Relaxed surfaces of Ag2CdGeTe4 (I-42m)

Miller indices refer to the conventional cell with roughly a = 6.3 Å, c = 12.8 Å. A slab's termination, or an adsorbate's site, needn't be the most stable one. Unless it was free, the lattice is the bulk crystal's, which may come from another functional.

A (001) slab (4 Ag, 2 Cd, 2 Ge and 8 Te atoms), relaxed in r2SCAN:
16
Lattice="6.3606 0 0 0 6.3606 0 0 0 27.1573" pbc="T T F"
Ag 0 3.18 8.529
Te 1.976 1.501 8.78
Te 4.385 4.86 8.78
Cd 0 0 10.317
Ge 3.18 3.18 10.42
Te 4.761 1.775 11.98
Te 1.6 4.586 11.98
Ag 3.18 0 13.33
Ag 0 3.18 13.828
Te 1.581 1.406 15.177
Te 4.78 4.955 15.177
Ge 0 0 16.737
Cd 3.18 3.18 16.841
Te 5.156 1.679 18.378
Te 1.204 4.681 18.378
Ag 3.18 0 18.629

A (001) slab (4 Ag, 2 Cd, 2 Ge and 8 Te atoms), relaxed in r2SCAN with the first 8 atoms held:
16
Lattice="6.3606 0 0 0 6.3606 0 0 0 25.5501" pbc="T T F"
Ge 0 0 10.389
Cd 3.18 3.18 10.389
Te 4.879 1.482 11.972
Te 1.482 4.879 11.972
Ag 3.18 0 13.579
Ag 0 3.18 13.579
Te 1.698 1.698 15.186
Te 4.662 4.662 15.186
Ag 3.18 0 7.428
Ag 0 3.18 7.428
Te 1.556 1.556 8.691
Te 4.805 4.805 8.691
Ge 3.18 3.18 16.803
Cd 0 0 16.886
Te 4.631 1.729 18.361
Te 1.729 4.631 18.361

A (105) slab (10 Ag, 5 Cd, 5 Ge and 20 Te atoms), relaxed in r2SCAN with the first 17 atoms held:
40
Lattice="6.3606 0 0 -3.1803 17.1332 0 0 0 27.7489" pbc="T T F"
Te -1.698 11.64 11.611
Ag 0 6.514 11.936
Te 4.879 1.588 12.18
Ge 3.18 13.605 12.528
Te 1.698 8.488 12.876
Ag 3.18 3.562 13.12
Te -1.698 15.569 13.445
Cd 0 10.653 13.712
Te 4.662 5.737 13.979
Ag 0 0.61 14.304
Te 1.698 12.818 14.548
Ge 3.18 7.701 14.896
Te 1.698 2.584 15.244
Ag 0 14.792 15.488
Te -1.698 9.666 15.813
Cd 0 4.75 16.08
Te 1.482 16.966 16.347
Te 5.384 3.314 8.1
Ag 3.355 1.715 8.409
Te 1.419 0.187 9.242
Te -1.119 7.549 9.552
Cd 3.892 5.197 9.692
Ge 0.161 2.282 10.214
Te 2.148 14.677 10.359
Ag 0.096 13.134 10.515
Te 1.551 4.342 11.09
Ag 3.76 8.974 11.2
Cd 0.058 16.488 11.319
Ag 2.951 11.625 16.782
Te 1.877 6.809 16.972
Ge 3.209 1.823 17.256
Ag 0.522 9.139 17.286
Te -1.579 13.72 17.513
Te 4.446 3.957 18.143
Cd 3.322 16.124 18.413
Ge 0.486 13.283 18.938
Ag 0.042 2.478 19.024
Te 1.478 10.975 19.027
Te 2.048 0.856 19.413
Te 1.581 14.969 20.39

A (102) slab (10 Ag, 5 Cd, 5 Ge and 20 Te atoms), relaxed in r2SCAN:
40
Lattice="6.3606 0 0 0 18.016 0 0 0 23.5787" pbc="T T F"
Te 1.563 2.313 6.647
Te 1.403 11.104 7.036
Te 1.604 6.946 7.263
Te 1.817 15.756 7.359
Cd 0.391 0.179 7.875
Ag 0.566 4.479 7.891
Ge 0.394 9.033 8.039
Ag 0.448 13.476 7.982
Ag 2.637 2.357 9.142
Ag 2.799 11.369 9.414
Te 4.438 0.073 9.547
Te 4.557 13.553 9.514
Te 4.784 4.306 9.605
Te 4.728 9.175 9.566
Ge 3.173 15.792 9.554
Cd 3.215 6.642 9.651
Ag 6.228 0.11 11.64
Te 1.429 2.395 11.682
Te 1.579 15.894 11.676
Ge 6.229 4.517 11.789
Cd 6.302 13.525 11.789
Te 1.429 6.638 11.897
Ag 6.228 8.924 11.939
Te 1.579 11.155 11.903
Cd 3.215 2.391 13.927
Te 4.784 4.728 13.974
Te 4.438 8.96 14.032
Ge 3.173 11.257 14.024
Te 4.728 17.875 14.013
Te 4.557 13.497 14.064
Ag 2.799 15.681 14.165
Ag 2.637 6.677 14.437
Ge 0.394 0.001 15.539
Ag 0.448 13.574 15.596
Ag 0.566 4.555 15.688
Cd 0.391 8.855 15.704
Te 1.817 11.294 16.219
Te 1.604 2.088 16.316
Te 1.403 15.946 16.542
Te 1.563 6.721 16.932

A (116) slab (12 Ag, 6 Cd, 6 Ge and 24 Te atoms), relaxed in r2SCAN with the first 20 atoms held:
48
Lattice="8.9953 0 0 0 14.9246 0 0 0 27.8557" pbc="T T F"
Te 4.498 11.014 12.432
Te 2.096 3.402 12.475
Te 6.899 3.402 12.475
Te 0 10.737 12.563
Ag 2.249 6.122 12.967
Ag 6.746 6.122 12.967
Cd 0 13.585 12.967
Ge 4.498 13.585 12.967
Te 0 6.947 14.354
Te 2.402 14.261 14.397
Te 6.594 14.261 14.397
Te 4.498 6.671 14.485
Ag 2.249 2.056 14.889
Ag 6.746 2.056 14.889
Ge 0 9.518 14.889
Cd 4.498 9.518 14.889
Te 4.498 2.881 16.277
Te 2.096 10.195 16.319
Te 6.899 10.195 16.319
Te 0 2.605 16.407
Ag 6.658 3.699 8.438
Te 4.079 3.977 8.501
Te 0.257 3.632 8.718
Ge 4.397 6.663 8.656
Cd 8.96 6.212 9.793
Ag 2.241 14.75 10.269
Te 2.418 7.349 10.42
Te 6.471 7.264 10.406
Te 8.657 0.062 10.479
Te 4.815 14.7 10.608
Cd 4.494 2.645 10.98
Ge 8.993 2.588 11.109
Ag 2.285 9.791 11.493
Ag 6.711 9.681 11.554
Ge 4.495 5.43 16.828
Ag 6.824 12.948 16.841
Cd 8.984 5.459 16.892
Ag 2.312 13.058 16.917
Ag 2.073 8.047 17.783
Te 6.54 6.41 18.161
Te 4.586 13.407 18.349
Te 0.046 13.622 18.327
Te 2.448 5.589 18.498
Ge 0.066 1.269 18.708
Cd 4.477 1.251 18.724
Ag 6.744 4.126 19.424
Te 2.094 1.883 20.162
Te 6.969 1.664 20.258
